Relaxed structures: I4/mmm Ba4Sb2O(001) on Fd-3m Si(110)

3 cells of Ba4Sb2O(001) on 4 of Si(110), with [010] along [001]; the film is strained by +3.4% and −2.5% in the plane and −0.1% along its normal. The learned potential PET-MAD placed the film on the substrate, for up to three pairs of terminations. DFT then relaxed up to 6 Å on each side of the interface, with the rest of the substrate held and the rest of the film rigid, and the same atoms of each slab alone.

The interface (36 Ba, 8 H, 9 O, 18 Sb and 96 Si atoms), relaxed in r2SCAN+rVV10:
167
Lattice="0 5.431 0 -15.3612 0 0 0 0 64" pbc="T T F"
H -15.353 2.223 7.589
H -11.513 2.223 7.589
H -7.673 2.223 7.589
H -3.832 2.223 7.589
H -13.43 4.58 7.589
H -9.589 4.58 7.589
H -5.749 4.58 7.589
H -1.909 4.58 7.589
Si -13.434 0.02 8.805
Si -9.593 0.02 8.805
Si -5.753 0.02 8.805
Si -1.913 0.02 8.805
Si -15.353 1.355 8.806
Si -11.513 1.355 8.806
Si -7.672 1.355 8.806
Si -3.832 1.355 8.806
Si -15.355 2.723 10.705
Si -11.515 2.723 10.705
Si -7.675 2.723 10.705
Si -3.834 2.723 10.705
Si -13.434 4.077 10.704
Si -9.594 4.077 10.704
Si -5.754 4.077 10.704
Si -1.913 4.077 10.704
Si -13.439 0.004 12.619
Si -9.598 0.004 12.619
Si -5.758 0.004 12.619
Si -1.918 0.004 12.619
Si -15.357 1.359 12.618
Si -11.517 1.359 12.618
Si -7.677 1.359 12.618
Si -3.836 1.359 12.618
Si -11.521 2.716 14.532
Si -7.681 2.716 14.532
Si -3.84 2.716 14.532
Si 0 2.716 14.532
Si -13.441 4.073 14.532
Si -9.601 4.073 14.532
Si -5.76 4.073 14.532
Si -1.92 4.073 14.532
Si -13.441 0 16.452
Si -9.601 0 16.452
Si -5.76 0 16.452
Si -1.92 0 16.452
Si -11.521 1.358 16.452
Si -7.681 1.358 16.452
Si -3.84 1.358 16.452
Si 0 1.358 16.452
Si -11.521 2.716 18.372
Si -7.681 2.716 18.372
Si -3.84 2.716 18.372
Si 0 2.716 18.372
Si -13.441 4.073 18.372
Si -9.601 4.073 18.372
Si -5.76 4.073 18.372
Si -1.92 4.073 18.372
Si -13.441 0 20.293
Si -9.601 0 20.293
Si -5.76 0 20.293
Si -1.92 0 20.293
Si -11.521 1.358 20.293
Si -7.681 1.358 20.293
Si -3.84 1.358 20.293
Si 0 1.358 20.293
Si -11.521 2.716 22.213
Si -7.681 2.716 22.213
Si -3.84 2.716 22.213
Si 0 2.716 22.213
Si -13.441 4.073 22.213
Si -9.601 4.073 22.213
Si -5.76 4.073 22.213
Si -1.92 4.073 22.213
Si -13.441 0 24.133
Si -9.601 0 24.133
Si -5.76 0 24.133
Si -1.92 0 24.133
Si -11.521 1.358 24.133
Si -7.681 1.358 24.133
Si -3.84 1.358 24.133
Si 0 1.358 24.133
Si 0 2.749 26.035
Si -13.434 4.091 26.04
Si -1.927 4.091 26.04
Si -11.521 2.716 26.058
Si -3.84 2.716 26.057
Si -9.597 4.053 26.052
Si -5.765 4.053 26.052
Si -7.681 2.648 26.161
Si -13.413 0.068 27.915
Si -1.949 0.068 27.914
Si 0 1.383 27.975
Si -9.656 5.375 28.01
Si -5.704 5.375 28.009
Si -7.68 1.192 28.137
Si -11.458 1.453 28.071
Si -3.904 1.455 28.07
Si -9.803 3.355 29.2
Si -5.554 3.356 29.201
Si 0.001 3.225 29.418
Si -13.396 4.338 29.946
Si -1.962 4.338 29.945
Si -7.678 2.668 30.016
Si -11.827 2.599 30.166
Si -3.53 2.599 30.167
Ba -10.429 5.378 31.666
Ba -4.924 5.379 31.667
Ba -15.359 5.388 32.269
Sb -7.677 2.335 32.623
Sb -12.671 2.516 32.835
Sb -2.682 2.517 32.837
Ba -7.677 5.173 35.168
Ba -15.358 2.53 35.276
Ba -10.191 2.495 35.321
Ba -5.163 2.496 35.321
Ba -12.737 5.219 35.284
Ba -2.617 5.219 35.285
O -15.357 5.265 35.289
O -10.192 5.236 35.658
O -5.162 5.237 35.657
Sb -12.797 2.51 37.716
Sb -7.677 2.51 37.716
Sb -2.557 2.51 37.716
Ba -15.357 5.226 38.316
Ba -10.237 5.226 38.316
Ba -5.117 5.226 38.316
Ba -12.797 2.51 41.212
Ba -7.677 2.51 41.212
Ba -2.557 2.51 41.212
Sb -15.357 5.226 41.812
Sb -10.237 5.226 41.812
Sb -5.117 5.226 41.812
Ba -15.357 2.51 44.317
O -12.797 2.51 44.317
Ba -10.237 2.51 44.317
O -7.677 2.51 44.317
Ba -5.117 2.51 44.317
O -2.557 2.51 44.317
Ba -12.797 5.226 44.317
Ba -7.677 5.226 44.317
Ba -2.557 5.226 44.317
Sb -15.357 5.226 46.823
Sb -10.237 5.226 46.823
Sb -5.117 5.226 46.823
Ba -12.797 2.51 47.423
Ba -7.677 2.51 47.423
Ba -2.557 2.51 47.423
Ba -15.357 5.226 50.319
Ba -10.237 5.226 50.319
Ba -5.117 5.226 50.319
Sb -12.797 2.51 50.918
Sb -7.677 2.51 50.918
Sb -2.557 2.51 50.918
Ba -12.799 5.228 53.512
Ba -7.678 5.228 53.512
Ba -2.558 5.228 53.512
Ba -10.242 2.512 53.584
Ba -5.121 2.512 53.584
Ba -0.001 2.512 53.584
O -15.355 5.231 53.908
O -10.235 5.231 53.908
O -5.115 5.231 53.908
Sb -12.8 2.514 55.966
Sb -7.679 2.514 55.966
Sb -2.559 2.514 55.966
Ba -15.357 5.228 56.526
Ba -10.237 5.228 56.526
Ba -5.117 5.228 56.526

The strained slab of I4/mmm Ba4Sb2O(001) alone (36 Ba, 9 O and 18 Sb atoms), relaxed in r2SCAN+rVV10:
63
Lattice="0 5.431 0 -15.3612 0 0 0 0 38.4" pbc="T T F"
Ba -15.357 5.274 7.009
Ba -10.236 5.274 7.009
Ba -5.116 5.274 7.009
Sb -12.796 2.558 7.53
Sb -7.676 2.558 7.53
Sb -2.555 2.558 7.53
O -15.356 5.275 9.622
O -10.236 5.275 9.622
O -5.115 5.275 9.622
Ba -15.357 2.558 9.925
Ba -10.236 2.558 9.925
Ba -5.116 2.558 9.925
Ba -12.797 5.272 9.997
Ba -7.676 5.272 9.997
Ba -2.556 5.272 9.997
Sb -12.795 2.557 12.597
Sb -7.675 2.557 12.597
Sb -2.555 2.557 12.597
Ba -15.356 5.272 13.197
Ba -10.235 5.272 13.197
Ba -5.115 5.272 13.197
Ba -12.795 2.557 16.093
Ba -7.675 2.557 16.093
Ba -2.555 2.557 16.093
Sb -15.356 5.272 16.692
Sb -10.235 5.272 16.692
Sb -5.115 5.272 16.692
Ba -15.356 2.557 19.198
O -12.795 2.557 19.198
Ba -10.235 2.557 19.198
O -7.675 2.557 19.198
Ba -5.115 2.557 19.198
O -2.555 2.557 19.198
Ba -12.795 5.272 19.198
Ba -7.675 5.272 19.198
Ba -2.555 5.272 19.198
Sb -15.356 5.272 21.704
Sb -10.235 5.272 21.704
Sb -5.115 5.272 21.704
Ba -12.795 2.557 22.304
Ba -7.675 2.557 22.304
Ba -2.555 2.557 22.304
Ba -15.356 5.272 25.2
Ba -10.235 5.272 25.2
Ba -5.115 5.272 25.2
Sb -12.795 2.557 25.799
Sb -7.675 2.557 25.799
Sb -2.555 2.557 25.799
Ba -12.797 5.274 28.393
Ba -7.676 5.274 28.393
Ba -2.556 5.274 28.393
Ba -10.24 2.558 28.465
Ba -5.119 2.558 28.465
Ba 0.001 2.558 28.465
O -15.354 5.277 28.789
O -10.233 5.277 28.789
O -5.113 5.277 28.789
Sb -12.798 2.56 30.847
Sb -7.677 2.56 30.847
Sb -2.557 2.56 30.847
Ba -15.355 5.275 31.407
Ba -10.235 5.275 31.407
Ba -5.115 5.275 31.407
